Relaxed structures from a DFT study of H2O adsorbed on fluorinated monoclinic HfO2(-111), with 18.3 F per nm²

They can include metastable forms and reference structures, such as a clean host or a free molecule. Learned potentials proposed many of the starting structures, and made any amorphous part.

A slab (F48H2Hf36O49), relaxed in r2SCAN+rVV10 with the first 48 atoms held:
135
Lattice="11.8704 0 0 -4.9449 11.0328 0 0 0 28" pbc="T T F"
F 9.338 1.95 5.002
F 3.736 5.632 5
F -1.868 9.308 5
F 6.496 1.331 5.55
F 0.893 5.012 5.549
F 7.156 8.689 5.55
F 2.478 2.905 5.79
F 8.741 6.584 5.793
F 3.136 10.257 5.793
F -0.059 2.375 5.91
F 6.208 6.051 5.912
F 0.603 9.726 5.913
F 7.902 3.656 6.112
F 2.297 7.333 6.113
F -3.308 11.009 6.113
F 10.588 0.273 6.436
F 4.982 3.952 6.436
F -0.624 7.63 6.437
O 4.238 0.622 6.831
Hf 9.644 2.478 6.787
O -1.368 4.301 6.831
Hf 4.039 6.155 6.787
O 4.898 7.978 6.832
Hf -1.566 9.832 6.787
Hf 6.326 0.195 7.047
Hf 0.721 3.875 7.045
Hf 6.986 7.552 7.046
Hf 3.796 2.488 7.232
Hf -1.809 6.166 7.234
Hf 4.457 9.844 7.234
F 8.348 0.873 7.5
F 2.743 4.551 7.499
F -2.862 8.229 7.502
Hf 0.484 0.349 7.714
Hf 6.749 4.027 7.713
Hf 1.143 7.705 7.713
F 1.806 2.053 7.871
O 5.873 2.157 7.941
F 8.072 5.729 7.873
O 0.267 5.835 7.941
F 2.467 9.407 7.875
O 6.533 9.512 7.942
O -0.677 2.062 8.205
O 5.588 5.74 8.205
O -0.017 9.419 8.206
O 8.494 3.226 8.455
O 2.889 6.904 8.455
O -2.716 10.583 8.455
O 3.812 2.912 9.185
O -1.792 6.587 9.175
O 4.473 10.274 9.166
O 6.597 0.207 9.488
O 1.01 3.89 9.509
O 7.263 7.555 9.478
O 0.212 0.254 9.817
O 6.474 3.93 9.82
O 0.876 7.602 9.817
Hf 5.495 1.982 10.124
Hf -0.115 5.658 10.11
Hf 6.169 9.326 10.085
O 4.21 0.417 10.287
Hf -0.284 2.325 10.301
O -1.4 4.1 10.257
Hf 5.978 5.993 10.294
O 4.864 7.779 10.252
Hf 0.367 9.668 10.287
O 9.644 1.687 10.547
Hf 8.531 3.469 10.514
O 4.024 5.365 10.539
Hf 2.933 7.155 10.492
O -1.581 9.037 10.511
Hf -2.685 10.815 10.508
Hf 8.351 0.133 10.707
Hf 2.77 3.788 10.747
Hf -2.849 7.481 10.729
O 1.771 1.844 10.991
O 8.031 5.528 10.979
O 2.419 9.207 10.984
O 7.257 1.907 11.336
O -3.975 9.25 11.329
O 1.644 5.583 11.371
O 5.086 10.203 11.627
O 4.427 2.848 11.698
O -1.153 6.55 11.662
O -0.223 2.645 12.346
O 6.018 6.29 12.333
O 0.378 9.863 12.346
O 8.893 3.724 12.616
O 3.261 7.385 12.599
O -2.346 11.006 12.588
O 3.033 10.963 12.838
F 0.134 0.088 12.912
O 2.38 3.607 12.918
F 6.427 3.756 12.946
O -3.244 7.31 12.861
Hf 1.488 1.746 13.068
Hf 7.746 5.453 13.063
F 0.813 7.382 13.141
Hf 2.133 9.121 13.079
F 5.566 1.175 13.307
F 6.15 8.596 13.316
F -0.096 5.005 13.451
Hf 2.024 5.611 13.577
Hf 5.089 10.641 13.565
Hf 7.585 1.899 13.74
Hf 4.505 3.288 13.707
Hf -1.221 6.986 13.667
Hf -3.688 9.305 13.725
O 4.056 5.191 13.812
O 9.685 1.497 13.868
Hf 4.87 7.021 14.045
O -1.633 8.883 13.967
Hf -0.747 10.671 14.016
Hf -1.387 3.345 14.055
F 3.31 1.683 14.212
F -2.418 5.474 14.382
F 3.91 9.151 14.36
F 0.391 2.183 14.694
F 6.58 5.792 14.679
F 1.014 9.564 14.694
F 2.755 7.028 14.896
F -2.952 10.805 14.896
F 6 2.747 14.992
F 8.427 3.317 14.951
F 6.411 10.254 15.008
F 7.56 0.695 15.221
F 1.661 4.703 15.249
F 8.01 8.149 15.223
F -0.264 6.802 15.316
F 4.489 0.214 15.811
F 5.183 7.484 15.844
O 3.823 3.542 15.863
F -1.065 3.818 15.853
H 2.932 3.921 16.006
H 3.964 2.798 16.463

A slab (F48H2Hf36O49), relaxed in r2SCAN+rVV10 with the first 48 atoms held:
135
Lattice="11.8704 0 0 -4.9449 11.0328 0 0 0 28" pbc="T T F"
F 9.338 1.95 5.002
F 3.736 5.632 5
F -1.868 9.308 5
F 6.496 1.331 5.55
F 0.893 5.012 5.549
F 7.156 8.689 5.55
F 2.478 2.905 5.79
F 8.741 6.584 5.793
F 3.136 10.257 5.793
F -0.059 2.375 5.91
F 6.208 6.051 5.912
F 0.603 9.726 5.913
F 7.902 3.656 6.112
F 2.297 7.333 6.113
F -3.308 11.009 6.113
F 10.588 0.273 6.436
F 4.982 3.952 6.436
F -0.624 7.63 6.437
O 4.238 0.622 6.831
Hf 9.644 2.478 6.787
O -1.368 4.301 6.831
Hf 4.039 6.155 6.787
O 4.898 7.978 6.832
Hf -1.566 9.832 6.787
Hf 6.326 0.195 7.047
Hf 0.721 3.875 7.045
Hf 6.986 7.552 7.046
Hf 3.796 2.488 7.232
Hf -1.809 6.166 7.234
Hf 4.457 9.844 7.234
F 8.348 0.873 7.5
F 2.743 4.551 7.499
F -2.862 8.229 7.502
Hf 0.484 0.349 7.714
Hf 6.749 4.027 7.713
Hf 1.143 7.705 7.713
F 1.806 2.053 7.871
O 5.873 2.157 7.941
F 8.072 5.729 7.873
O 0.267 5.835 7.941
F 2.467 9.407 7.875
O 6.533 9.512 7.942
O -0.677 2.062 8.205
O 5.588 5.74 8.205
O -0.017 9.419 8.206
O 8.494 3.226 8.455
O 2.889 6.904 8.455
O -2.716 10.583 8.455
O 3.813 2.909 9.173
O -1.793 6.595 9.166
O 4.473 10.267 9.187
O 6.615 0.212 9.51
O 0.998 3.877 9.477
O 7.257 7.562 9.488
O 0.209 0.252 9.821
O 6.482 3.924 9.817
O 0.872 7.61 9.816
Hf 5.49 1.979 10.109
Hf -0.096 5.648 10.084
Hf 6.155 9.337 10.125
O 4.205 0.423 10.258
Hf -0.288 2.316 10.294
O -1.401 4.101 10.252
Hf 5.972 5.99 10.287
O 4.871 7.772 10.288
Hf 0.376 9.68 10.302
O 9.629 1.687 10.54
Hf 8.538 3.478 10.492
O 4.024 5.359 10.511
Hf 2.92 7.137 10.507
O -1.567 9.041 10.546
Hf -2.679 10.824 10.515
Hf 8.375 0.111 10.749
Hf 2.756 3.804 10.727
Hf -2.86 7.487 10.707
O 1.766 1.85 10.979
O 8.024 5.529 10.984
O 2.431 9.199 10.992
O 1.63 5.572 11.327
O -3.954 9.262 11.336
O 7.249 1.906 11.37
O -1.178 6.525 11.626
O 4.451 2.872 11.66
O 5.088 10.204 11.7
O -0.248 2.611 12.333
O 5.984 6.186 12.346
O 0.436 9.998 12.347
O 2.628 0.046 12.617
O 8.868 3.707 12.598
O 3.259 7.327 12.587
O -3.232 7.285 12.839
F 0.162 0.079 12.947
O 2.36 3.634 12.86
F 0.794 7.442 12.912
O 3.039 10.963 12.919
Hf 1.481 1.777 13.063
F 6.417 3.706 13.129
Hf 7.739 5.442 13.08
Hf 2.149 9.1 13.069
F -0.114 4.918 13.315
F 6.228 8.53 13.308
F 5.509 1.326 13.447
Hf 7.625 1.934 13.579
Hf -1.176 6.963 13.564
Hf 4.386 3.309 13.663
Hf 1.917 5.626 13.726
Hf -3.626 9.254 13.742
Hf 5.165 10.645 13.708
O 9.659 1.514 13.814
O -1.525 8.851 13.871
Hf -1.397 3.343 14.043
O 3.972 5.205 13.971
Hf 4.859 6.992 14.014
Hf -0.726 10.699 14.055
F 3.972 9.038 14.208
F 3.188 1.799 14.382
F -2.354 5.473 14.361
F 0.315 2.116 14.678
F 6.618 5.884 14.694
F 1.051 9.537 14.694
F 8.351 3.357 14.893
F 2.651 7.13 14.895
F 0.144 6.575 15.008
F 6.661 10.104 14.992
F -2.781 10.672 14.952
F 1.743 4.471 15.224
F 8.218 8.05 15.222
F 7.268 1.024 15.25
F 5.355 3.119 15.305
F -1.092 3.798 15.847
F 5.148 7.571 15.809
F 4.543 0.144 15.851
O 4.483 10.892 15.864
H 8.539 0.242 16.01
H 4.624 10.147 16.462

A slab (F48H2Hf36O49), relaxed in r2SCAN+rVV10 with the first 48 atoms held:
135
Lattice="11.8704 0 0 -4.9449 11.0328 0 0 0 28" pbc="T T F"
F 9.338 1.95 5.002
F 3.736 5.632 5
F -1.868 9.308 5
F 6.496 1.331 5.55
F 0.893 5.012 5.549
F 7.156 8.689 5.55
F 2.478 2.905 5.79
F 8.741 6.584 5.793
F 3.136 10.257 5.793
F -0.059 2.375 5.91
F 6.208 6.051 5.912
F 0.603 9.726 5.913
F 7.902 3.656 6.112
F 2.297 7.333 6.113
F -3.308 11.009 6.113
F 10.588 0.273 6.436
F 4.982 3.952 6.436
F -0.624 7.63 6.437
O 4.238 0.622 6.831
Hf 9.644 2.478 6.787
O -1.368 4.301 6.831
Hf 4.039 6.155 6.787
O 4.898 7.978 6.832
Hf -1.566 9.832 6.787
Hf 6.326 0.195 7.047
Hf 0.721 3.875 7.045
Hf 6.986 7.552 7.046
Hf 3.796 2.488 7.232
Hf -1.809 6.166 7.234
Hf 4.457 9.844 7.234
F 8.348 0.873 7.5
F 2.743 4.551 7.499
F -2.862 8.229 7.502
Hf 0.484 0.349 7.714
Hf 6.749 4.027 7.713
Hf 1.143 7.705 7.713
F 1.806 2.053 7.871
O 5.873 2.157 7.941
F 8.072 5.729 7.873
O 0.267 5.835 7.941
F 2.467 9.407 7.875
O 6.533 9.512 7.942
O -0.677 2.062 8.205
O 5.588 5.74 8.205
O -0.017 9.419 8.206
O 8.494 3.226 8.455
O 2.889 6.904 8.455
O -2.716 10.583 8.455
O 3.812 2.911 9.185
O -1.792 6.587 9.175
O 4.473 10.274 9.166
O 6.596 0.208 9.487
O 1.01 3.889 9.509
O 7.263 7.555 9.479
O 0.212 0.254 9.817
O 6.474 3.93 9.82
O 0.876 7.602 9.817
Hf 5.495 1.982 10.123
Hf -0.115 5.658 10.111
Hf 6.169 9.325 10.085
O 4.21 0.417 10.288
Hf -0.284 2.325 10.301
O -1.4 4.1 10.257
Hf 5.978 5.994 10.294
O 4.864 7.779 10.252
Hf 0.366 9.668 10.287
O 9.644 1.687 10.547
Hf 8.531 3.47 10.514
O 4.024 5.365 10.539
Hf 2.933 7.155 10.492
O -1.582 9.037 10.51
Hf -2.685 10.815 10.507
Hf 8.351 0.133 10.706
Hf 2.77 3.788 10.747
Hf -2.849 7.481 10.729
O 1.77 1.844 10.992
O 8.031 5.528 10.979
O 2.418 9.207 10.983
O 7.257 1.907 11.335
O -3.975 9.25 11.33
O 1.644 5.583 11.371
O 5.086 10.202 11.627
O 4.427 2.848 11.698
O -1.152 6.551 11.662
O -0.223 2.646 12.346
O 6.017 6.29 12.332
O 0.377 9.861 12.346
O 8.892 3.724 12.616
O 3.26 7.385 12.599
O -2.347 11.006 12.587
O 3.033 10.963 12.838
F 0.132 0.088 12.911
O 2.38 3.607 12.919
F 6.427 3.756 12.947
O -3.245 7.31 12.861
Hf 1.487 1.745 13.069
Hf 7.745 5.454 13.063
F 0.812 7.382 13.146
Hf 2.132 9.121 13.078
F 5.567 1.174 13.307
F 6.15 8.596 13.316
F -0.098 5.007 13.452
Hf 2.025 5.611 13.576
Hf 5.088 10.641 13.565
Hf 7.585 1.899 13.739
Hf 4.505 3.288 13.706
Hf -1.222 6.987 13.669
Hf -3.688 9.306 13.723
O 4.057 5.191 13.81
O 9.685 1.498 13.867
Hf 4.869 7.021 14.046
O -1.634 8.885 13.968
Hf -0.747 10.671 14.016
Hf -1.387 3.345 14.055
F 3.311 1.683 14.211
F -2.42 5.474 14.382
F 3.909 9.15 14.36
F 0.391 2.185 14.694
F 6.579 5.793 14.679
F 1.014 9.567 14.693
F 2.756 7.027 14.897
F -2.957 10.809 14.894
F 5.998 2.746 14.992
F 8.427 3.316 14.951
F 6.408 10.255 15.009
F 7.561 0.696 15.22
F 1.658 4.705 15.247
F 8.009 8.15 15.222
F -0.273 6.803 15.321
F 4.483 0.212 15.813
F 5.181 7.483 15.846
O 3.819 3.542 15.86
F -1.066 3.818 15.853
H 2.93 3.928 16.003
H 3.956 2.798 16.46
